Relaxed surfaces of Sc2ZnO (R-3m)

Miller indices refer to the conventional cell with roughly a = 3.2 Å, c = 20.8 Å. A slab's termination, or an adsorbate's site, needn't be the most stable one. Unless it was free, the lattice is the bulk crystal's, which may come from another functional.

A (10-14) slab (6 O, 12 Sc and 6 Zn atoms), relaxed in r2SCAN:
24
Lattice="3.2095 0 0 0 7.7686 0 0 0 27.5373" pbc="T T F"
Sc 0 6.203 7.444
O 1.605 7.671 7.649
Zn 1.605 3.863 7.805
Sc 0 1.456 7.964
Zn 0 4.959 9.897
Sc 1.605 7.313 9.941
O 0 1.163 10.089
Sc 1.605 2.694 10.332
Sc 0 1.074 12.313
O 1.605 2.596 12.587
Sc 0 4.176 12.723
Zn 1.605 6.54 12.694
Sc 1.605 2.267 14.814
Zn 0 7.671 14.843
O 0 3.847 14.95
Sc 1.605 5.369 15.224
Sc 0 3.749 17.205
O 1.605 5.28 17.449
Zn 1.605 1.483 17.64
Sc 0 6.899 17.596
Sc 1.605 4.987 19.573
Zn 0 2.579 19.732
O 0 6.54 19.888
Sc 1.605 0.239 20.093

A (10-11) slab (12 O, 24 Sc and 12 Zn atoms), relaxed in r2SCAN:
48
Lattice="3.2095 0 0 0 13.7804 0 0 0 31.4256" pbc="T T F"
Zn 0 0.381 7.863
Sc 1.605 2.589 8.073
Sc 0 8.855 8.361
O 1.605 10.227 8.733
O 0 3.837 8.87
Sc 0 11.683 9.431
Sc 1.605 5.191 9.632
Zn 1.605 0.313 9.947
Zn 0 7.323 10.568
Sc 0 2.582 10.788
Sc 1.605 9.607 10.889
O 1.605 4.012 11.523
O 0 10.957 11.623
Sc 1.605 12.337 12.242
Sc 0 5.276 12.368
Zn 1.605 7.602 12.879
Zn 0 0.765 13.021
Sc 1.605 3.015 13.578
Sc 0 9.869 13.595
O 1.605 11.27 14.315
O 0 4.372 14.376
Sc 1.605 5.778 15.097
Sc 0 12.624 15.067
Zn 1.605 1.107 15.648
Zn 0 8.026 15.778
Sc 0 3.355 16.328
Sc 1.605 10.289 16.358
O 1.605 4.761 17.049
O 0 11.643 17.111
Sc 0 6.117 17.847
Sc 1.605 13.044 17.83
Zn 1.605 8.368 18.404
Zn 0 1.531 18.547
Sc 1.605 3.857 19.058
Sc 0 10.576 19.183
O 1.605 11.956 19.802
O 0 5.121 19.903
Sc 0 13.306 20.537
Sc 1.605 6.551 20.638
Zn 1.605 1.81 20.857
Zn 0 8.82 21.478
Sc 0 3.941 21.794
Sc 1.605 11.23 21.995
O 1.605 5.296 22.556
O 0 12.686 22.692
Sc 1.605 0.278 23.064
Sc 0 6.544 23.353
Zn 1.605 8.751 23.562

A (10-17) slab (14 O, 28 Sc and 14 Zn atoms), relaxed in r2SCAN:
56
Lattice="6.419 0 0 -1.6047 9.4169 0 0 0 29.0067" pbc="T T F"
Sc 4.83 5.892 7.539
O 0.09 6.907 7.529
Sc 1.518 5.558 7.878
Zn 3.506 3.616 8.495
Zn -0.332 3.626 8.604
Sc 1.602 1.582 9.34
Sc 0.019 7.911 9.326
Sc 4.819 1.339 9.386
O -1.576 9.372 9.522
O 1.589 9.378 9.49
Sc 3.224 7.73 9.747
Zn 5.003 5.587 10.346
Zn 1.443 5.703 10.606
Sc 3.224 3.431 11.245
Sc 0.002 3.35 11.328
O 1.612 1.805 11.495
O 4.812 1.787 11.498
Sc 3.202 0.229 11.716
Sc 0.004 0.197 11.75
Zn 0.023 7.31 12.184
Zn 3.145 7.483 12.577
Sc 4.808 5.297 13.264
Sc 1.616 5.243 13.35
O 0.023 3.715 13.517
O 3.189 3.725 13.514
Sc 4.804 2.242 13.646
Sc 1.608 2.119 13.813
Zn 6.216 0.017 14.533
Zn 1.808 9.4 14.474
Sc -0.004 7.298 15.194
Sc 3.22 7.175 15.361
O 1.581 5.702 15.49
O 4.835 5.692 15.492
Sc 3.216 4.12 15.742
Sc -0.011 4.174 15.656
Zn 4.878 1.934 16.43
Zn 1.582 2.107 16.822
Sc 1.601 9.22 17.257
Sc 4.821 9.188 17.291
O -0.007 7.612 17.512
O 3.212 7.63 17.509
Sc 1.602 6.067 17.679
Sc 4.8 5.986 17.762
Zn 0.162 3.714 18.401
Zn 3.02 3.829 18.661
Sc 4.8 1.687 19.26
O 0.016 0.039 19.517
O 3.181 0.045 19.485
Sc 3.205 8.078 19.621
Sc 1.586 1.506 19.68
Sc 0.003 7.835 19.667
Zn 1.937 5.791 20.402
Zn 4.517 5.8 20.511
Sc 0.087 3.858 21.129
O 1.514 2.51 21.478
Sc 3.194 3.525 21.468

A (21-34) slab (10 O, 20 Sc and 10 Zn atoms), relaxed in r2SCAN:
40
Lattice="7.0746 0 0 1.456 8.3658 0 0 0 24.3403" pbc="T T F"
Sc 2.571 5.552 7.587
Sc 4.433 1.853 7.654
O 3.677 3.787 7.736
Zn 7.82 7.854 7.689
Sc 1.894 0.134 8.393
Zn 7.041 2.233 8.583
O 4.15 6.495 8.61
Sc 5.332 4.639 8.743
Sc 2.46 3.258 9.541
O 3.511 1.293 9.554
Zn 7.824 5.616 9.636
Sc 5.858 7.606 9.661
Zn 8.491 8.327 10.453
O 4.285 4.173 10.618
Sc 3.297 6.198 10.572
Sc 5.244 2.154 10.708
Sc 2.496 0.798 11.564
Zn 0.73 3.05 11.694
O 4.994 7.162 11.683
Sc 5.948 5.16 11.754
Sc 3.311 3.695 12.586
Zn 1.454 5.805 12.646
O 4.265 1.692 12.657
Sc 6.763 8.057 12.777
Sc 4.015 6.701 13.633
O 4.973 4.682 13.722
Sc 5.961 2.657 13.768
Zn 0.767 0.528 13.887
Sc 3.401 1.249 14.68
Zn 1.435 3.239 14.704
Sc 6.799 5.597 14.799
O 5.747 7.561 14.787
Sc 3.926 4.216 15.597
O 5.109 2.36 15.731
Zn 2.217 6.622 15.757
Sc 5.909 0.355 15.948
O 5.582 5.068 16.605
Zn 1.438 1 16.651
Sc 4.825 7.001 16.687
Sc 6.688 3.302 16.754
